Relaxed structures from a DFT study of these cases:
- Si in place of one Mo atom 1.2 Å below the Si-terminated hexagonal MoSi2(10-11) surface
- Si in place of one Mo atom 1.7 Å below the Si-terminated hexagonal MoSi2(10-11) surface
- Si in place of one Mo atom 2.4 Å below the Si-terminated hexagonal MoSi2(10-11) surface
- Si in place of one Mo atom 4.6 Å below the Si-terminated hexagonal MoSi2(10-11) surface

They can include metastable forms, forms that only their symmetry keeps from distorting, and reference structures, such as a clean host or a free molecule. Many lattices were held, and may come from another functional. Learned potentials proposed many of the starting structures, and made any amorphous part.

A slab (17 Mo and 41 Si atoms), relaxed in rev-vdW-DF2 with the first 18 atoms held:
58
Lattice="8.0505 0 0 -2.6412 8.8361 0 0 0 23.8" pbc="T T F"
Si 4.406 2.539 5.5
Si 6.859 3.272 5.518
Si 3.085 6.957 5.5
Si 5.538 7.69 5.518
Si 1.932 0.578 6.096
Si 0.611 4.996 6.096
Mo 4.406 0.114 6.648
Si 6.879 0.835 6.639
Mo 3.085 4.532 6.648
Si 5.559 5.253 6.639
Mo 0.622 2.592 7.217
Mo -0.699 7.01 7.217
Si 3.085 2.107 7.795
Mo 5.548 2.862 7.786
Si 1.764 6.525 7.795
Mo 4.228 7.28 7.786
Si 0.632 0.189 8.338
Si -0.689 4.607 8.338
Si 5.502 0.477 8.894
Si 1.744 4.175 8.87
Si 4.18 4.892 8.893
Si 0.43 8.592 8.862
Si 7.312 2.183 9.506
Si 5.987 6.601 9.497
Si 2.883 6.863 10.038
Mo 1.728 1.72 10.082
Si 4.208 2.439 10.058
Mo 0.402 6.134 10.06
Mo 5.98 4.207 10.633
Mo 4.675 8.631 10.609
Mo 4.189 0.038 11.156
Si 0.386 3.704 11.22
Mo 2.85 4.459 11.177
Si -0.915 8.124 11.196
Si 4.641 6.192 11.74
Si 5.988 1.777 11.75
Si -0.962 5.779 12.311
Si 0.378 1.313 12.423
Si 2.827 2.128 12.409
Si 1.482 6.511 12.376
Si 4.643 3.834 12.986
Si 3.262 8.193 12.963
Mo -2.309 7.766 13.355
Mo -0.96 3.304 13.486
Si 1.46 4.064 13.496
Si 0.125 8.525 13.496
Mo 4.638 1.355 14.006
Mo 3.308 5.775 14.045
Mo 0.091 6.105 14.524
Si 7.085 0.893 14.657
Si 5.727 5.452 14.787
Si 3.091 3.183 15.085
Si 1.913 7.824 15.145
Si 0.82 2.125 15.705
Si 5.579 3.017 15.71
Si 4.465 7.498 15.746
Si -1.234 7.944 15.777
Si -0.397 4.106 16.068

A slab (17 Mo and 41 Si atoms), relaxed in rev-vdW-DF2 with the first 18 atoms held:
58
Lattice="8.0505 0 0 -2.6412 8.8361 0 0 0 23.8" pbc="T T F"
Si 4.406 2.539 5.5
Si 6.859 3.272 5.518
Si 3.085 6.957 5.5
Si 5.538 7.69 5.518
Si 1.932 0.578 6.096
Si 0.611 4.996 6.096
Mo 4.406 0.114 6.648
Si 6.879 0.835 6.639
Mo 3.085 4.532 6.648
Si 5.559 5.253 6.639
Mo 0.622 2.592 7.217
Mo -0.699 7.01 7.217
Si 3.085 2.107 7.795
Mo 5.548 2.862 7.786
Si 1.764 6.525 7.795
Mo 4.228 7.28 7.786
Si 0.632 0.189 8.338
Si -0.689 4.607 8.338
Si 5.508 0.477 8.89
Si 1.745 4.177 8.871
Si 4.182 4.898 8.894
Si 0.435 8.589 8.873
Si 7.317 2.185 9.5
Si 5.988 6.603 9.497
Si 2.898 6.862 10.042
Mo 1.734 1.719 10.075
Si 4.207 2.438 10.053
Mo 0.408 6.14 10.065
Mo 5.982 4.218 10.612
Mo 4.674 8.631 10.611
Mo 4.199 0.042 11.197
Si 0.392 3.698 11.208
Mo 2.866 4.463 11.191
Si -0.924 8.137 11.187
Si 5.991 1.786 11.702
Si 4.679 6.218 11.774
Si -0.949 5.769 12.319
Si 0.374 1.327 12.412
Si 2.817 2.145 12.397
Si 1.554 6.445 12.359
Si 4.634 3.827 12.99
Si 3.284 8.232 12.991
Mo 7.042 3.27 13.395
Mo -2.242 7.818 13.403
Si 0.232 8.345 13.431
Si 1.494 4.012 13.511
Mo 4.486 1.351 14.127
Mo 3.406 5.829 14.073
Mo 0.179 6.021 14.509
Si 7.065 0.997 14.616
Si 5.833 5.22 14.843
Si 1.992 1.019 15.239
Si 3.312 3.475 15.163
Si 1.96 7.752 15.208
Si 0.399 2.952 15.666
Si 4.544 7.624 15.72
Si 5.914 2.937 15.835
Si -1.173 7.592 15.903

A slab (17 Mo and 41 Si atoms), relaxed in rev-vdW-DF2 with the first 18 atoms held:
58
Lattice="8.0505 0 0 -2.6412 8.8361 0 0 0 23.8" pbc="T T F"
Si 4.406 2.539 5.5
Si 6.859 3.272 5.518
Si 3.085 6.957 5.5
Si 5.538 7.69 5.518
Si 1.932 0.578 6.096
Si 0.611 4.996 6.096
Mo 4.406 0.114 6.648
Si 6.879 0.835 6.639
Mo 3.085 4.532 6.648
Si 5.559 5.253 6.639
Mo 0.622 2.592 7.217
Mo -0.699 7.01 7.217
Si 3.085 2.107 7.795
Mo 5.548 2.862 7.786
Si 1.764 6.525 7.795
Mo 4.228 7.28 7.786
Si 0.632 0.189 8.338
Si -0.689 4.607 8.338
Si 5.497 0.478 8.889
Si 1.753 4.171 8.876
Si 4.183 4.906 8.891
Si 0.427 8.591 8.877
Si 7.31 2.181 9.492
Si 5.991 6.601 9.508
Si 4.213 2.437 10.046
Si 2.89 6.861 10.049
Mo 1.735 1.724 10.072
Mo 0.421 6.138 10.078
Mo 5.977 4.207 10.58
Mo 4.659 8.636 10.613
Mo 4.183 0.045 11.195
Si 0.386 3.719 11.198
Mo 2.853 4.487 11.22
Si -0.911 8.117 11.225
Si 5.958 1.782 11.733
Si 4.663 6.193 11.741
Si 0.345 1.365 12.309
Si -0.953 5.763 12.332
Si 2.799 2.085 12.368
Si 1.564 6.442 12.415
Si 3.296 8.177 13.027
Si 4.526 3.863 13.061
Mo 7.029 3.359 13.353
Mo -2.284 7.717 13.389
Si 1.522 4.082 13.531
Si 0.151 8.474 13.565
Mo 4.637 1.389 14.035
Mo 1.37 1.667 14.556
Mo 0.23 6.047 14.61
Si 7.063 0.975 14.667
Si 5.829 5.433 14.762
Si 1.943 7.948 15.215
Si 3.244 3.129 15.351
Si 2.524 5.375 15.647
Si 5.741 3.159 15.73
Si 0.059 3.574 15.725
Si 4.303 7.125 15.666
Si -1.425 8.079 15.819

A slab (17 Mo and 41 Si atoms), relaxed in rev-vdW-DF2 with the first 18 atoms held:
58
Lattice="8.0505 0 0 -2.6412 8.8361 0 0 0 23.8" pbc="T T F"
Si 4.406 2.539 5.5
Si 6.859 3.272 5.518
Si 3.085 6.957 5.5
Si 5.538 7.69 5.518
Si 1.932 0.578 6.096
Si 0.611 4.996 6.096
Mo 4.406 0.114 6.648
Si 6.879 0.835 6.639
Mo 3.085 4.532 6.648
Si 5.559 5.253 6.639
Mo 0.622 2.592 7.217
Mo -0.699 7.01 7.217
Si 3.085 2.107 7.795
Mo 5.548 2.862 7.786
Si 1.764 6.525 7.795
Mo 4.228 7.28 7.786
Si 0.632 0.189 8.338
Si -0.689 4.607 8.338
Si 5.498 0.478 8.89
Si 1.75 4.17 8.876
Si 4.179 4.907 8.895
Si 0.425 8.589 8.877
Si 7.307 2.184 9.5
Si 5.986 6.601 9.513
Si 4.212 2.427 10.047
Mo 1.732 1.726 10.069
Mo 0.413 6.135 10.067
Si 2.881 6.861 10.056
Mo 5.968 4.195 10.6
Mo 4.661 8.633 10.61
Mo 4.18 0.044 11.194
Si 0.4 3.716 11.218
Mo 2.851 4.491 11.221
Si -0.904 8.123 11.233
Si 5.948 1.773 11.758
Si 4.653 6.193 11.75
Si 0.338 1.368 12.303
Si -0.936 5.785 12.291
Si 2.787 2.08 12.383
Si 1.56 6.447 12.455
Si 4.541 3.802 13.002
Si 3.282 8.191 13.028
Mo 7.034 3.357 13.365
Mo -2.305 7.724 13.372
Si 1.489 4.156 13.57
Si 0.15 8.491 13.605
Mo 4.657 1.389 14.083
Mo 1.38 1.69 14.548
Mo 0.089 6.076 14.54
Si 5.737 5.408 14.565
Si 7.093 0.944 14.667
Si 2.037 7.646 15.132
Si 3.216 3.174 15.271
Si 0.169 3.71 15.738
Si 5.884 3.062 15.752
Si 4.431 7.229 15.754
Si -1.335 8.136 15.797
Si 4.349 4.852 16.524

A slab (17 Mo and 41 Si atoms), relaxed in rev-vdW-DF2 with the first 18 atoms held:
58
Lattice="8.0505 0 0 -2.6412 8.8361 0 0 0 23.8" pbc="T T F"
Si 4.406 2.539 5.5
Si 6.859 3.272 5.518
Si 3.085 6.957 5.5
Si 5.538 7.69 5.518
Si 1.932 0.578 6.096
Si 0.611 4.996 6.096
Mo 4.406 0.114 6.648
Si 6.879 0.835 6.639
Mo 3.085 4.532 6.648
Si 5.559 5.253 6.639
Mo 0.622 2.592 7.217
Mo -0.699 7.01 7.217
Si 3.085 2.107 7.795
Mo 5.548 2.862 7.786
Si 1.764 6.525 7.795
Mo 4.228 7.28 7.786
Si 0.632 0.189 8.338
Si -0.689 4.607 8.338
Si 1.761 4.183 8.843
Si 5.504 0.468 8.892
Si 4.201 4.876 8.892
Si 0.432 8.593 8.856
Si 7.285 2.173 9.515
Si 5.981 6.616 9.51
Si 4.211 2.43 10.048
Si 2.899 6.856 10.035
Mo 1.711 1.719 10.079
Mo 0.401 6.131 10.057
Mo 4.653 8.635 10.639
Mo 5.991 4.201 10.731
Si 0.473 3.715 11.101
Mo 4.194 0.018 11.173
Mo 2.888 4.452 11.164
Si -0.924 8.187 11.18
Si 5.924 1.773 11.847
Si 4.641 6.183 11.757
Si -0.945 5.94 12.246
Si 0.334 1.352 12.407
Si 2.824 2.036 12.359
Si 1.552 6.495 12.353
Si 4.598 3.76 12.982
Si 3.309 8.224 13.006
Si -0.816 3.687 13.189
Mo -2.286 7.723 13.384
Si 1.638 4.002 13.507
Si 0.191 8.421 13.485
Mo 4.611 1.313 14.02
Mo 3.341 5.765 14.029
Mo 0.166 5.982 14.451
Mo 1.521 1.567 14.552
Si 7.162 0.787 14.838
Si 5.767 5.563 14.971
Si 1.948 7.711 15.14
Si 3.291 3.301 15.229
Si 5.94 3.116 15.279
Si 0.255 3.526 15.571
Si -1.083 7.942 15.733
Si 4.51 7.443 15.836

A slab (17 Mo and 41 Si atoms), relaxed in rev-vdW-DF2 with the first 18 atoms held:
58
Lattice="8.0505 0 0 -2.6412 8.8361 0 0 0 23.8" pbc="T T F"
Si 4.406 2.539 5.5
Si 6.859 3.272 5.518
Si 3.085 6.957 5.5
Si 5.538 7.69 5.518
Si 1.932 0.578 6.096
Si 0.611 4.996 6.096
Mo 4.406 0.114 6.648
Si 6.879 0.835 6.639
Mo 3.085 4.532 6.648
Si 5.559 5.253 6.639
Mo 0.622 2.592 7.217
Mo -0.699 7.01 7.217
Si 3.085 2.107 7.795
Mo 5.548 2.862 7.786
Si 1.764 6.525 7.795
Mo 4.228 7.28 7.786
Si 0.632 0.189 8.338
Si -0.689 4.607 8.338
Si 0.428 8.618 8.848
Si 5.48 0.51 8.897
Si 1.747 4.126 8.914
Si 4.221 4.9 8.88
Si 7.301 2.179 9.482
Si 6.029 6.623 9.492
Mo 1.725 1.749 10.035
Si 4.195 2.492 10.028
Si 2.877 6.952 10.01
Mo 0.442 6.133 10.145
Mo 5.981 4.237 10.621
Mo 4.663 8.657 10.612
Mo 4.152 0.095 11.175
Si 0.38 3.731 11.176
Si -0.931 8.158 11.242
Si 2.544 4.919 11.542
Si 5.959 1.836 11.72
Si 4.66 6.237 11.718
Si 0.34 1.401 12.318
Si 2.773 2.179 12.325
Si -0.992 5.811 12.381
Si 1.341 6.778 12.511
Si 4.663 3.934 12.939
Si 3.28 8.343 13.017
Mo -0.974 3.389 13.361
Mo 5.702 7.811 13.383
Si 0.111 8.621 13.607
Si 1.389 4.177 13.757
Mo 4.606 1.492 13.986
Mo 3.277 5.873 13.95
Mo 1.425 1.763 14.525
Mo 0.083 6.199 14.609
Si 7.071 1.015 14.774
Si 5.722 5.465 14.858
Si 3.291 3.437 15.112
Si 1.942 7.901 15.208
Si 5.795 3.154 15.7
Si 0.069 3.702 15.818
Si 4.427 7.527 15.754
Si -1.269 8.15 15.779

A slab (17 Mo and 41 Si atoms), relaxed in rev-vdW-DF2 with the first 18 atoms held:
58
Lattice="8.0505 0 0 -2.6412 8.8361 0 0 0 23.8" pbc="T T F"
Si 4.406 2.539 5.5
Si 6.859 3.272 5.518
Si 3.085 6.957 5.5
Si 5.538 7.69 5.518
Si 1.932 0.578 6.096
Si 0.611 4.996 6.096
Mo 4.406 0.114 6.648
Si 6.879 0.835 6.639
Mo 3.085 4.532 6.648
Si 5.559 5.253 6.639
Mo 0.622 2.592 7.217
Mo -0.699 7.01 7.217
Si 3.085 2.107 7.795
Mo 5.548 2.862 7.786
Si 1.764 6.525 7.795
Mo 4.228 7.28 7.786
Si 0.632 0.189 8.338
Si -0.689 4.607 8.338
Si 4.246 4.919 8.817
Si 5.537 0.417 8.874
Si 1.728 4.187 8.878
Si 0.434 8.608 8.86
Si 7.328 2.182 9.506
Si 5.998 6.627 9.531
Si 4.339 2.293 9.959
Mo 1.792 1.794 10.07
Mo 0.375 6.145 10.102
Si 2.864 6.872 10.09
Mo 5.908 4.209 10.642
Mo 4.688 8.66 10.631
Si 3.154 4.156 10.991
Mo 4.194 0.064 11.189
Si 0.397 3.822 11.176
Si -0.908 8.143 11.246
Si 6 1.815 11.783
Si 4.585 6.215 11.845
Si 0.382 1.408 12.323
Si 2.827 2.066 12.405
Si -0.974 5.818 12.37
Si 1.505 6.566 12.421
Si 4.701 3.938 13.102
Si 3.307 8.308 13.062
Mo -0.91 3.398 13.37
Mo -2.296 7.804 13.407
Si 0.207 8.529 13.55
Si 1.516 4.169 13.65
Mo 4.664 1.466 14.043
Mo 3.375 5.89 14.121
Mo 1.49 1.73 14.524
Mo 0.164 6.161 14.59
Si 7.137 0.986 14.81
Si 5.825 5.485 14.917
Si 3.304 3.41 15.19
Si 1.965 7.894 15.214
Si 5.887 3.141 15.719
Si 0.193 3.706 15.77
Si 4.53 7.587 15.814
Si -1.149 8.127 15.768
